Relaxed surfaces of SnTh3 (Pm-3m)

Miller indices refer to the conventional cell with roughly a = 5.0 Å. A slab's termination, or an adsorbate's site, needn't be the most stable one. Unless it was free, the lattice is the bulk crystal's, which may come from another functional.

A (100) slab with SnTh beyond the crystal's formula (Sn3Th7), relaxed in r2SCAN:
10
Lattice="4.9411 0 0 0 4.9411 0 0 0 25.5022" pbc="T T F"
Th 2.471 2.471 7.716
Sn 0 0 7.897
Th 2.471 0 10.276
Th 0 2.471 10.276
Sn 0 0 12.751
Th 2.471 2.471 12.751
Th 2.471 0 15.226
Th 0 2.471 15.226
Sn 0 0 17.605
Th 2.471 2.471 17.786

A (100) slab with Th4 beyond the crystal's formula (Sn4Th16), relaxed in r2SCAN:
20
Lattice="4.9411 0 0 0 9.8822 0 0 0 25.5022" pbc="T T F"
Th 2.471 2.633 7.623
Th 2.471 7.249 7.623
Th 0 0 7.761
Sn 0 4.941 7.849
Th 2.471 0 10.18
Th 0 2.472 10.227
Th 2.471 4.941 10.226
Th 0 7.41 10.227
Sn 0 0 12.751
Th 2.471 2.347 12.751
Sn 0 4.941 12.751
Th 2.471 7.535 12.751
Th 2.471 0 15.323
Th 0 2.472 15.276
Th 2.471 4.941 15.277
Th 0 7.41 15.276
Th 0 0 17.741
Sn 0 4.941 17.653
Th 2.471 2.633 17.88
Th 2.471 7.249 17.88

A (100) slab with Th6 beyond the crystal's formula (SnTh9), relaxed in r2SCAN:
10
Lattice="4.9411 0 0 0 4.9411 0 0 0 25.5022" pbc="T T F"
Th 0 0 7.601
Th 2.471 2.471 7.635
Th 2.471 0 10.182
Th 0 2.471 10.182
Sn 0 0 12.751
Th 2.471 2.471 12.751
Th 2.471 0 15.32
Th 0 2.471 15.32
Th 0 0 17.901
Th 2.471 2.471 17.868
